Relaxed surfaces of YHf3N4 (P63/mmc)

Miller indices refer to the conventional cell with roughly a = 3.3 Å, c = 21.5 Å. A slab's termination, or an adsorbate's site, needn't be the most stable one. Unless it was free, the lattice is the bulk crystal's, which may come from another functional.

A (10-12) slab with H added as an adsorbate (HHf48N64Y16), relaxed in r2SCAN with the first 64 atoms held:
129
Lattice="6.4849 0 0 0 22.211 0 0 0 30.8096" pbc="T T F"
N 0 16.976 6.781
N 3.242 16.976 6.781
Hf 1.621 17.808 7.682
Hf 4.864 17.808 7.682
Y 0 15.007 7.864
Y 3.242 15.007 7.864
N 1.621 13.301 8.421
N 4.864 13.301 8.421
N 0 18.997 8.993
N 3.242 18.997 8.993
Hf 0 12.035 9.17
Hf 3.242 12.035 9.17
N 1.621 16.316 9.164
N 4.864 16.316 9.164
N 1.621 10.501 9.643
N 4.864 10.501 9.643
Hf 1.621 19.884 10.191
Hf 4.864 19.884 10.191
Hf 0 9.115 10.318
Hf 3.242 9.115 10.318
Hf 0 17.16 10.428
Hf 3.242 17.16 10.428
N 1.621 7.599 10.661
N 4.864 7.599 10.661
Y 1.621 14.401 10.681
Y 4.864 14.401 10.681
N 0 12.685 11.166
N 3.242 12.685 11.166
Hf 0 6.152 11.289
Hf 3.242 6.152 11.289
N 0 20.973 11.283
N 3.242 20.973 11.283
N 1.621 4.696 11.622
N 4.864 4.696 11.622
N 1.621 18.311 11.568
N 4.864 18.311 11.568
Hf 1.621 11.339 11.873
Hf 4.864 11.339 11.873
Y 0 2.983 12.045
Y 3.242 2.983 12.045
N 0 15.625 11.983
N 3.242 15.625 11.983
N 0 9.808 12.29
N 3.242 9.808 12.29
Hf 1.621 22.097 12.418
Hf 4.864 22.097 12.418
Hf 1.621 8.352 12.918
Hf 4.864 8.352 12.918
Hf 0 19.31 12.87
Hf 3.242 19.31 12.87
N 0 6.771 13.242
N 3.242 6.771 13.242
Hf 1.621 16.595 13.164
Hf 4.864 16.595 13.164
Y 0 13.72 13.481
Y 3.242 13.72 13.481
N 0 0.825 13.59
N 3.242 0.825 13.59
Hf 1.621 5.252 13.876
Hf 4.864 5.252 13.876
N 1.621 20.479 13.899
N 4.864 20.479 13.899
N 1.621 12.007 14.032
N 4.864 12.007 14.032
N 0 3.813 14.28
N 3.242 3.813 14.28
Hf 0 10.577 14.443
Hf 3.243 10.572 14.438
N 3.243 17.55 14.412
N 0 17.58 14.386
N 1.607 14.987 14.744
N 4.878 14.987 14.744
Y 1.621 2.1 14.826
Y 4.864 2.1 14.826
N 1.619 9.056 15.073
N 4.866 9.056 15.073
Hf 0 21.437 15.15
Hf 3.243 21.438 15.154
Hf 0 7.475 15.391
Hf 3.242 7.478 15.389
Hf 1.627 18.726 15.451
Hf 4.858 18.726 15.451
Hf 0 15.979 15.874
Hf 3.243 15.951 15.903
N 1.621 6.018 16.021
N 4.864 6.018 16.021
N 1.62 0.202 16.326
N 4.865 0.202 16.326
Y 1.62 12.85 16.264
Y 4.866 12.85 16.264
Hf 0 4.483 16.437
Hf 3.242 4.484 16.436
N 0 11.131 16.706
N 3.242 11.135 16.678
N 0 19.734 16.74
N 3.243 19.729 16.743
Hf 1.622 9.679 17.026
Hf 4.863 9.679 17.026
H 0 14.248 17.009
N 1.622 17.054 17.04
N 4.863 17.054 17.04
N 1.622 3.141 17.143
N 4.863 3.141 17.143
Y 0 1.422 17.628
Y 3.242 1.422 17.628
N 0 8.225 17.644
N 3.242 8.231 17.653
Hf 1.624 20.874 17.883
Hf 4.861 20.874 17.883
Hf 1.621 6.711 17.993
Hf 4.864 6.711 17.994
Hf 0 18.165 18.117
Hf 3.243 18.154 18.128
N 0 5.326 18.666
N 3.243 5.324 18.664
Hf 1.621 3.791 19.14
Hf 4.864 3.791 19.14
N 0 21.726 19.148
N 3.243 21.726 19.149
N 1.621 19.042 19.324
N 4.865 19.042 19.324
N 0 2.528 19.89
N 3.243 2.528 19.889
Y 1.621 0.821 20.446
Y 4.864 0.821 20.446
Hf 0 20.234 20.629
Hf 3.242 20.233 20.632
N 1.621 21.065 21.533
N 4.864 21.065 21.533

A (10-12) slab with N added as an adsorbate (Hf48N65Y16), relaxed in r2SCAN with the first 64 atoms held:
129
Lattice="6.4849 0 0 0 22.211 0 0 0 30.8096" pbc="T T F"
N 0 16.976 6.781
N 3.242 16.976 6.781
Hf 1.621 17.808 7.682
Hf 4.864 17.808 7.682
Y 0 15.007 7.864
Y 3.242 15.007 7.864
N 1.621 13.301 8.421
N 4.864 13.301 8.421
N 0 18.997 8.993
N 3.242 18.997 8.993
Hf 0 12.035 9.17
Hf 3.242 12.035 9.17
N 1.621 16.316 9.164
N 4.864 16.316 9.164
N 1.621 10.501 9.643
N 4.864 10.501 9.643
Hf 1.621 19.884 10.191
Hf 4.864 19.884 10.191
Hf 0 9.115 10.318
Hf 3.242 9.115 10.318
Hf 0 17.16 10.428
Hf 3.242 17.16 10.428
N 1.621 7.599 10.661
N 4.864 7.599 10.661
Y 1.621 14.401 10.681
Y 4.864 14.401 10.681
N 0 12.685 11.166
N 3.242 12.685 11.166
Hf 0 6.152 11.289
Hf 3.242 6.152 11.289
N 0 20.973 11.283
N 3.242 20.973 11.283
N 1.621 4.696 11.622
N 4.864 4.696 11.622
N 1.621 18.311 11.568
N 4.864 18.311 11.568
Hf 1.621 11.339 11.873
Hf 4.864 11.339 11.873
Y 0 2.983 12.045
Y 3.242 2.983 12.045
N 0 15.625 11.983
N 3.242 15.625 11.983
N 0 9.808 12.29
N 3.242 9.808 12.29
Hf 1.621 22.097 12.418
Hf 4.864 22.097 12.418
Hf 1.621 8.352 12.918
Hf 4.864 8.352 12.918
Hf 0 19.31 12.87
Hf 3.242 19.31 12.87
N 0 6.771 13.242
N 3.242 6.771 13.242
Hf 1.621 16.595 13.164
Hf 4.864 16.595 13.164
Y 0 13.72 13.481
Y 3.242 13.72 13.481
N 0 0.825 13.59
N 3.242 0.825 13.59
Hf 1.621 5.252 13.876
Hf 4.864 5.252 13.876
N 1.621 20.479 13.899
N 4.864 20.479 13.899
N 1.621 12.007 14.032
N 4.864 12.007 14.032
N 0 3.81 14.279
N 3.242 3.81 14.279
Hf 0 10.555 14.438
Hf 3.243 10.566 14.438
N 0 17.584 14.38
N 3.242 17.552 14.404
N 1.618 15.006 14.714
N 4.867 15.006 14.714
Y 1.62 2.097 14.828
Y 4.865 2.097 14.828
N 1.622 9.041 15.07
N 4.863 9.041 15.07
Hf 3.242 21.44 15.148
Hf 0 21.432 15.15
Hf 0 7.461 15.399
Hf 3.243 7.464 15.393
Hf 1.613 18.724 15.434
Hf 4.872 18.724 15.434
Hf 3.242 15.977 15.861
N 1.622 6.001 16.02
N 4.863 6.001 16.02
Hf 0 15.788 16.045
N 1.621 0.196 16.326
N 4.864 0.196 16.326
Hf 0 4.472 16.436
Hf 3.242 4.472 16.436
Y 1.59 12.872 16.354
Y 4.895 12.872 16.354
N 0 11.045 16.655
N 3.243 11.081 16.722
N 0 19.723 16.741
N 3.242 19.71 16.752
Hf 1.625 9.648 17.028
Hf 4.86 9.648 17.028
N 1.631 17.076 17.02
N 4.853 17.076 17.02
N 1.622 3.13 17.143
N 4.863 3.13 17.143
N 0 14.142 17.115
Y 0 1.411 17.631
Y 3.242 1.409 17.631
N 3.242 8.197 17.647
N 0 8.201 17.655
Hf 1.624 20.871 17.883
Hf 4.86 20.871 17.883
Hf 1.62 6.684 17.997
Hf 4.865 6.684 17.997
Hf 3.242 18.146 18.127
Hf 0 18.155 18.116
N 0 5.303 18.673
N 3.243 5.303 18.67
Hf 1.621 3.775 19.142
Hf 4.864 3.775 19.142
N 0 21.709 19.15
N 3.242 21.712 19.152
N 1.619 19.033 19.32
N 4.866 19.033 19.32
N 0 2.511 19.894
N 3.242 2.512 19.893
Y 1.621 0.808 20.448
Y 4.864 0.808 20.448
Hf 0 20.22 20.631
Hf 3.242 20.22 20.633
N 1.621 21.05 21.534
N 4.864 21.05 21.534

A (10-10) slab with H added as an adsorbate (HHf48N64Y16), relaxed in r2SCAN with the first 64 atoms held:
129
Lattice="6.4849 0 0 0 21.4892 0 0 0 31.2124" pbc="T T F"
Y 0 16.117 6.49
Y 3.242 16.117 6.49
N 1.621 14.528 7.356
N 4.864 14.528 7.356
N 1.621 17.706 7.356
N 4.864 17.706 7.356
Hf 0 13.433 8.346
Hf 3.242 13.433 8.346
Hf 0 18.801 8.346
Hf 3.242 18.801 8.346
N 1.621 11.986 9.181
N 4.864 11.986 9.181
Y 1.621 16.117 9.234
Y 4.864 16.117 9.234
N 1.621 20.248 9.181
N 4.864 20.248 9.181
Hf 0 0 10.144
Hf 3.242 0 10.144
Hf 0 10.745 10.144
Hf 3.242 10.745 10.144
N 0 14.552 10.144
N 3.242 14.552 10.144
N 0 17.682 10.144
N 3.242 17.682 10.144
N 1.621 1.296 11.08
N 4.864 1.296 11.08
N 1.621 9.448 11.08
N 4.864 9.448 11.08
Hf 1.621 13.36 11.08
Hf 4.864 13.36 11.08
Hf 1.621 18.874 11.08
Hf 4.864 18.874 11.08
Hf 0 2.615 12.016
Hf 3.242 2.615 12.016
Hf 0 8.13 12.016
Hf 3.242 8.13 12.016
N 0 12.041 12.016
N 3.242 12.041 12.016
Y 0 16.117 12.016
Y 3.242 16.117 12.016
N 0 20.193 12.016
N 3.242 20.193 12.016
Hf 1.621 0 12.952
Hf 4.864 0 12.952
N 1.621 3.807 12.952
N 4.864 3.807 12.952
N 1.621 6.937 12.952
N 4.864 6.937 12.952
Hf 1.621 10.745 12.952
Hf 4.864 10.745 12.952
N 1.621 14.552 12.952
N 4.864 14.552 12.952
N 1.621 17.682 12.952
N 4.864 17.682 12.952
N 0 1.296 13.888
N 3.242 1.296 13.888
Y 0 5.372 13.888
Y 3.242 5.372 13.888
N 0 9.448 13.888
N 3.242 9.448 13.888
Hf 0 13.36 13.888
Hf 3.242 13.36 13.888
Hf 0 18.874 13.888
Hf 3.242 18.874 13.888
Hf 1.621 2.598 14.845
Hf 4.864 2.598 14.845
Hf 1.621 8.147 14.845
Hf 4.864 8.147 14.845
N 1.622 12.047 14.856
N 4.863 12.047 14.856
N 1.622 20.187 14.856
N 4.863 20.187 14.856
Y 1.621 16.117 15.069
Y 4.864 16.117 15.069
Hf 0 0.055 15.743
Hf 3.242 0.055 15.743
N 0 3.84 15.723
N 3.242 3.841 15.725
N 0 6.905 15.723
N 3.242 6.903 15.725
Hf 0 10.69 15.743
Hf 3.242 10.69 15.743
N 0 14.472 15.836
N 3.242 14.471 15.836
N 0 17.762 15.836
N 3.242 17.763 15.836
Hf 1.621 13.19 16.621
Hf 4.864 13.19 16.621
Hf 1.621 19.044 16.621
Hf 4.864 19.044 16.621
N 1.622 1.326 16.709
N 4.863 1.326 16.709
Y 1.623 5.372 16.695
Y 4.862 5.372 16.695
N 1.622 9.419 16.709
N 4.863 9.419 16.709
Hf 0 2.639 17.587
Hf 3.242 2.644 17.589
Hf 0 8.106 17.587
Hf 3.242 8.101 17.589
N 0 12.015 17.679
N 3.242 12.015 17.679
N 0 20.218 17.679
N 3.242 20.219 17.679
Hf 1.621 0.099 18.447
Hf 4.864 0.099 18.447
Hf 1.621 10.645 18.447
Hf 4.864 10.645 18.447
N 1.626 3.801 18.579
N 4.859 3.801 18.579
N 1.626 6.943 18.579
N 4.859 6.943 18.579
N 0 1.291 19.492
N 3.242 1.288 19.488
Y 0 5.372 19.451
Y 3.242 5.372 19.499
N 0 9.454 19.492
N 3.242 9.457 19.488
Hf 1.62 2.701 20.355
Hf 4.865 2.701 20.355
Hf 1.62 8.043 20.355
Hf 4.865 8.043 20.355
N 0 3.787 21.319
N 0 6.958 21.319
N 3.242 3.787 21.368
N 3.242 6.957 21.368
Y 1.562 5.372 22.265
Y 4.923 5.372 22.265
H 0 5.372 23.83

A (10-10) slab with H added as an adsorbate (HHf48N64Y16), relaxed in r2SCAN with the first 64 atoms held:
129
Lattice="6.4849 0 0 0 21.4892 0 0 0 31.2124" pbc="T T F"
Y 0 16.117 6.49
Y 3.242 16.117 6.49
N 1.621 14.528 7.356
N 4.864 14.528 7.356
N 1.621 17.706 7.356
N 4.864 17.706 7.356
Hf 0 13.433 8.346
Hf 3.242 13.433 8.346
Hf 0 18.801 8.346
Hf 3.242 18.801 8.346
N 1.621 11.986 9.181
N 4.864 11.986 9.181
Y 1.621 16.117 9.234
Y 4.864 16.117 9.234
N 1.621 20.248 9.181
N 4.864 20.248 9.181
Hf 0 0 10.144
Hf 3.242 0 10.144
Hf 0 10.745 10.144
Hf 3.242 10.745 10.144
N 0 14.552 10.144
N 3.242 14.552 10.144
N 0 17.682 10.144
N 3.242 17.682 10.144
N 1.621 1.296 11.08
N 4.864 1.296 11.08
N 1.621 9.448 11.08
N 4.864 9.448 11.08
Hf 1.621 13.36 11.08
Hf 4.864 13.36 11.08
Hf 1.621 18.874 11.08
Hf 4.864 18.874 11.08
Hf 0 2.615 12.016
Hf 3.242 2.615 12.016
Hf 0 8.13 12.016
Hf 3.242 8.13 12.016
N 0 12.041 12.016
N 3.242 12.041 12.016
Y 0 16.117 12.016
Y 3.242 16.117 12.016
N 0 20.193 12.016
N 3.242 20.193 12.016
Hf 1.621 0 12.952
Hf 4.864 0 12.952
N 1.621 3.807 12.952
N 4.864 3.807 12.952
N 1.621 6.937 12.952
N 4.864 6.937 12.952
Hf 1.621 10.745 12.952
Hf 4.864 10.745 12.952
N 1.621 14.552 12.952
N 4.864 14.552 12.952
N 1.621 17.682 12.952
N 4.864 17.682 12.952
N 0 1.296 13.888
N 3.242 1.296 13.888
Y 0 5.372 13.888
Y 3.242 5.372 13.888
N 0 9.448 13.888
N 3.242 9.448 13.888
Hf 0 13.36 13.888
Hf 3.242 13.36 13.888
Hf 0 18.874 13.888
Hf 3.242 18.874 13.888
Hf 1.621 2.596 14.844
Hf 4.864 2.598 14.846
Hf 1.621 8.148 14.843
Hf 4.864 8.147 14.846
N 1.621 12.048 14.855
N 4.864 12.046 14.858
N 1.621 20.186 14.854
N 4.864 20.188 14.857
Y 1.621 16.117 15.07
Y 4.864 16.117 15.071
Hf 0.005 0.054 15.743
Hf 3.237 0.054 15.743
N 0.001 3.841 15.722
N 3.242 3.841 15.722
N 0.001 6.904 15.722
N 3.242 6.904 15.722
Hf 0.005 10.69 15.743
Hf 3.237 10.69 15.743
N 3.243 14.471 15.837
N 6.484 14.471 15.837
N -0.001 17.763 15.837
N 3.243 17.763 15.837
Hf 1.621 13.189 16.621
Hf 4.864 13.188 16.622
Hf 1.621 19.045 16.621
Hf 4.864 19.046 16.622
N 1.621 1.327 16.709
N 4.864 1.324 16.707
Y 1.621 5.372 16.7
Y 4.864 5.372 16.685
N 1.621 9.417 16.709
N 4.864 9.421 16.707
Hf 0 2.64 17.585
Hf 3.243 2.64 17.585
Hf 0 8.105 17.586
Hf 3.243 8.105 17.586
N 3.244 12.014 17.679
N 6.483 12.014 17.679
N 3.244 20.219 17.679
N 6.483 20.219 17.679
Hf 1.621 0.099 18.444
Hf 4.864 0.107 18.45
Hf 1.621 10.646 18.444
Hf 4.864 10.638 18.45
N 1.621 3.803 18.594
N 4.864 3.801 18.569
N 1.621 6.941 18.594
N 4.864 6.943 18.569
N 0 1.293 19.493
N 3.242 1.293 19.493
Y 3.261 5.372 19.465
Y 6.467 5.372 19.465
N 0 9.451 19.493
N 3.242 9.451 19.493
Hf 4.864 2.706 20.35
Hf 1.621 2.686 20.351
Hf 4.864 8.037 20.35
Hf 1.621 8.059 20.35
N 0.001 3.802 21.343
N 3.241 3.802 21.343
N 0.002 6.943 21.342
N 3.241 6.943 21.342
Y 4.864 5.371 22.221
Y 1.621 5.373 22.272
H 1.621 5.371 24.332

A (10-10) slab with N added as an adsorbate (Hf48N65Y16), relaxed in r2SCAN with the first 64 atoms held:
129
Lattice="6.4849 0 0 0 21.4892 0 0 0 31.2124" pbc="T T F"
Y 0 16.117 6.49
Y 3.242 16.117 6.49
N 1.621 14.528 7.356
N 4.864 14.528 7.356
N 1.621 17.706 7.356
N 4.864 17.706 7.356
Hf 0 13.433 8.346
Hf 3.242 13.433 8.346
Hf 0 18.801 8.346
Hf 3.242 18.801 8.346
N 1.621 11.986 9.181
N 4.864 11.986 9.181
Y 1.621 16.117 9.234
Y 4.864 16.117 9.234
N 1.621 20.248 9.181
N 4.864 20.248 9.181
Hf 0 0 10.144
Hf 3.242 0 10.144
Hf 0 10.745 10.144
Hf 3.242 10.745 10.144
N 0 14.552 10.144
N 3.242 14.552 10.144
N 0 17.682 10.144
N 3.242 17.682 10.144
N 1.621 1.296 11.08
N 4.864 1.296 11.08
N 1.621 9.448 11.08
N 4.864 9.448 11.08
Hf 1.621 13.36 11.08
Hf 4.864 13.36 11.08
Hf 1.621 18.874 11.08
Hf 4.864 18.874 11.08
Hf 0 2.615 12.016
Hf 3.242 2.615 12.016
Hf 0 8.13 12.016
Hf 3.242 8.13 12.016
N 0 12.041 12.016
N 3.242 12.041 12.016
Y 0 16.117 12.016
Y 3.242 16.117 12.016
N 0 20.193 12.016
N 3.242 20.193 12.016
Hf 1.621 0 12.952
Hf 4.864 0 12.952
N 1.621 3.807 12.952
N 4.864 3.807 12.952
N 1.621 6.937 12.952
N 4.864 6.937 12.952
Hf 1.621 10.745 12.952
Hf 4.864 10.745 12.952
N 1.621 14.552 12.952
N 4.864 14.552 12.952
N 1.621 17.682 12.952
N 4.864 17.682 12.952
N 0 1.296 13.888
N 3.242 1.296 13.888
Y 0 5.372 13.888
Y 3.242 5.372 13.888
N 0 9.448 13.888
N 3.242 9.448 13.888
Hf 0 13.36 13.888
Hf 3.242 13.36 13.888
Hf 0 18.874 13.888
Hf 3.242 18.874 13.888
Hf 1.62 2.597 14.849
Hf 4.865 2.597 14.849
Hf 1.62 8.148 14.849
Hf 4.865 8.148 14.849
N 1.622 12.047 14.854
N 4.863 12.047 14.854
N 1.622 20.187 14.854
N 4.863 20.187 14.854
Y 1.621 16.117 15.064
Y 4.864 16.117 15.064
Hf 0 0.054 15.741
Hf 3.243 0.054 15.741
N 0 3.847 15.726
N 3.243 3.846 15.727
N 0 6.897 15.726
N 3.243 6.898 15.727
Hf 0 10.691 15.741
Hf 3.243 10.691 15.741
N 0 14.475 15.831
N 3.243 14.474 15.831
N 0 17.759 15.831
N 3.242 17.759 15.831
Hf 1.621 13.193 16.617
Hf 4.864 13.193 16.617
Hf 1.621 19.041 16.616
Hf 4.864 19.041 16.616
N 1.624 1.326 16.708
N 4.861 1.326 16.708
Y 1.625 5.372 16.705
Y 4.86 5.372 16.705
N 1.624 9.419 16.708
N 4.861 9.418 16.708
Hf 0 2.639 17.59
Hf 3.243 2.648 17.592
Hf 0 8.106 17.59
Hf 3.243 8.096 17.592
N 0 12.025 17.672
N 3.243 12.022 17.67
N 0 20.209 17.672
N 3.242 20.212 17.669
Hf 1.62 0.088 18.432
Hf 4.865 0.088 18.432
Hf 1.62 10.656 18.432
Hf 4.865 10.656 18.431
N 1.63 3.807 18.616
N 4.856 3.807 18.616
N 1.63 6.937 18.616
N 4.856 6.937 18.616
N 0 1.268 19.489
N 3.243 1.271 19.471
Y 0 5.372 19.475
N 0 9.476 19.489
N 3.243 9.473 19.471
Y 3.243 5.372 19.558
Hf 1.622 2.66 20.359
Hf 4.863 2.661 20.36
Hf 1.622 8.084 20.359
Hf 4.863 8.084 20.359
N 0.001 3.804 21.21
N 0.001 6.94 21.21
N 3.242 3.716 21.303
N 3.243 7.027 21.303
Y 1.498 5.372 22.477
Y 4.985 5.373 22.475
N 6.483 5.371 23.829
